Relaxed point defects in Sr4As2O (I4/mmm)

Each is one defect in a periodic cell, named by the atoms that it adds and removes. Nearby atoms may have rearranged, and its site needn't be the most stable one. Unless it was free, the lattice is the bulk crystal's, which may come from another functional.

One interstitial H atom (As16HO8Sr32, charge +1), loosely relaxed in r2SCAN:
57
Lattice="-9.6949 0 0 0 -9.6949 0 -4.8474 -4.8474 16.3531" pbc="T T T"
Sr -7.254 -9.695 0.02
Sr -9.687 -7.263 -0.001
Sr -4.837 -7.273 0.016
O -4.841 -4.846 0.009
Sr -2.415 -4.844 0.047
Sr -9.687 -2.428 0.008
Sr -4.839 -2.419 0.008
O -9.685 -9.693 0.081
As -7.259 -7.267 2.211
As -2.415 -7.286 2.24
As -7.258 -2.427 2.219
As -2.416 -2.413 2.237
Sr -9.683 -9.693 2.747
Sr -9.662 -4.851 2.835
Sr -4.884 -4.844 2.795
Sr -4.809 -9.701 2.865
H -11.009 -9.699 5.332
Sr -7.218 -7.203 5.348
Sr -7.22 -2.492 5.345
Sr -2.509 -7.112 5.364
Sr -2.507 -2.589 5.351
As -9.603 -9.697 5.941
As -4.858 -4.85 5.932
As -9.716 -4.839 5.948
As -4.873 -9.691 5.958
O -7.29 -7.283 8.001
O -2.429 -7.271 8.027
O -7.292 -2.41 8.01
O -2.43 -2.42 8.02
Sr -2.452 -9.693 8.151
Sr -4.858 -7.275 8.171
Sr -9.706 -7.218 8.182
Sr -7.27 -4.847 8.153
Sr -2.451 -4.846 8.235
Sr -9.707 -2.477 8.193
Sr -4.86 -2.422 8.164
Sr -7.24 -9.694 8.253
As -9.706 -9.694 10.376
As -4.85 -9.697 10.395
As -9.7 -4.853 10.4
As -4.88 -4.85 10.396
Sr -7.272 -12.158 11.076
Sr -12.121 -12.083 11.073
Sr -12.116 -7.309 11.076
Sr -7.28 -7.237 11.087
Sr -9.669 -9.694 13.546
Sr -4.873 -9.69 13.548
Sr -4.813 -4.848 13.524
Sr -9.72 -4.845 13.559
As -12.114 -12.124 14.128
As -7.257 -12.107 14.14
As -12.12 -7.263 14.125
As -7.256 -7.278 14.142
Sr -12.116 -9.693 16.324
O -4.843 -9.693 16.327
O -9.686 -4.846 16.275
Sr -7.268 -4.848 16.344

One interstitial H atom (As16HO8Sr32, charge -1), relaxed in r2SCAN:
57
Lattice="-9.6949 0 0 0 -9.6949 0 -4.8474 -4.8474 16.3531" pbc="T T T"
O -9.694 -9.676 0.14
O -9.692 -4.866 0.129
Sr -9.692 -2.424 0.129
As -7.123 -7.265 2.106
As -2.563 -7.275 2.102
As -7.19 -2.43 2.181
As -2.499 -2.42 2.181
Sr -9.699 -9.421 2.814
Sr -9.684 -5.119 2.811
Sr -4.839 -9.629 2.864
Sr -4.854 -4.913 2.867
H -9.693 -7.266 3.995
Sr -7.591 -7.278 5.195
Sr -2.096 -7.264 5.192
Sr -7.316 -2.421 5.249
Sr -2.378 -2.423 5.253
As -4.851 -9.75 5.934
As -4.846 -4.79 5.932
As -9.7 -9.789 5.989
As -9.695 -4.752 5.988
Sr -4.846 -7.27 7.979
Sr -7.266 -9.697 8.144
Sr -2.427 -9.698 8.135
Sr -7.266 -4.846 8.14
Sr -2.425 -4.844 8.147
Sr -9.694 -12.12 8.218
Sr -4.847 -2.425 8.155
O -12.124 -12.117 8.34
O -7.264 -12.118 8.343
O -12.117 -7.271 8.272
Sr -9.692 -7.272 8.275
O -7.268 -7.272 8.27
As -4.848 -4.877 10.349
As -9.695 -9.686 10.378
As -4.847 -9.666 10.354
As -9.693 -4.858 10.38
Sr -12.188 -7.275 10.938
Sr -7.196 -7.266 10.936
Sr -12.121 -12.115 10.961
Sr -7.263 -12.125 10.966
Sr -4.852 -9.643 13.447
Sr -4.845 -4.894 13.439
Sr -9.682 -9.638 13.493
Sr -9.7 -4.902 13.49
As -12.173 -12.123 14.076
As -7.213 -12.118 14.072
As -12.182 -7.268 14.092
As -7.204 -7.273 14.097
O -9.692 -9.685 16.085
O -9.694 -4.858 16.09
Sr -9.692 -12.118 16.201
Sr -4.848 -12.12 16.208
Sr -12.114 -9.685 16.312
Sr -7.271 -9.688 16.32
Sr -9.694 -7.272 16.322
Sr -12.115 -4.855 16.322
Sr -7.272 -4.852 16.309

One interstitial H atom (As16HO8Sr32, atomic moments summing to 0.4 μB), loosely relaxed in r2SCAN:
57
Lattice="-9.6949 0 0 0 -9.6949 0 -4.8474 -4.8474 16.3531" pbc="T T T"
Sr -9.686 -7.269 0.013
Sr -4.849 -7.271 0.006
Sr -2.421 -4.851 0.043
Sr -9.689 -2.427 0.011
Sr -4.847 -2.424 0.009
O -9.692 -0.001 0.004
Sr -7.26 -9.694 0.146
As -2.439 -7.257 2.207
As -7.252 -7.234 2.24
As -7.257 -2.465 2.231
As -2.441 -2.448 2.198
Sr -9.862 -9.7 2.853
Sr -4.65 -9.692 2.938
Sr -9.617 -4.852 2.866
Sr -4.896 -4.851 2.889
H -1.696 -9.703 4.824
Sr -7.246 -7.338 5.36
Sr -2.402 -7.259 5.355
Sr -7.246 -2.36 5.355
Sr -2.41 -2.442 5.357
As -9.575 -9.688 6.012
As -4.944 -9.697 6.014
As -9.685 -4.839 5.955
As -4.847 -4.839 5.975
O -2.415 -7.274 8.007
O -2.416 -2.418 8.021
Sr -7.288 -4.847 8.116
Sr -9.69 -12.118 8.205
O -7.27 -12.116 8.186
Sr -2.458 -9.693 8.153
Sr -9.689 -7.265 8.209
O -7.269 -7.272 8.162
Sr -4.839 -7.242 8.182
Sr -12.094 -4.846 8.194
Sr -4.842 -2.448 8.184
Sr -7.207 -9.694 8.342
As -9.735 -9.695 10.39
As -4.791 -9.691 10.415
As -9.695 -4.847 10.406
As -4.835 -4.849 10.401
Sr -7.265 -12.218 11.045
Sr -7.263 -7.173 11.045
Sr -12.116 -12.064 11.076
Sr -12.116 -7.323 11.078
Sr -9.613 -9.695 13.555
Sr -4.912 -9.695 13.555
Sr -9.793 -4.843 13.568
Sr -4.754 -4.845 13.55
As -7.247 -12.109 14.125
As -7.25 -7.28 14.127
As -12.132 -12.147 14.15
As -12.13 -7.239 14.158
O -9.686 -9.694 16.17
O -9.696 -4.847 16.185
Sr -7.273 -4.845 16.247
Sr -12.109 -9.696 16.291
O -4.843 -9.695 16.268
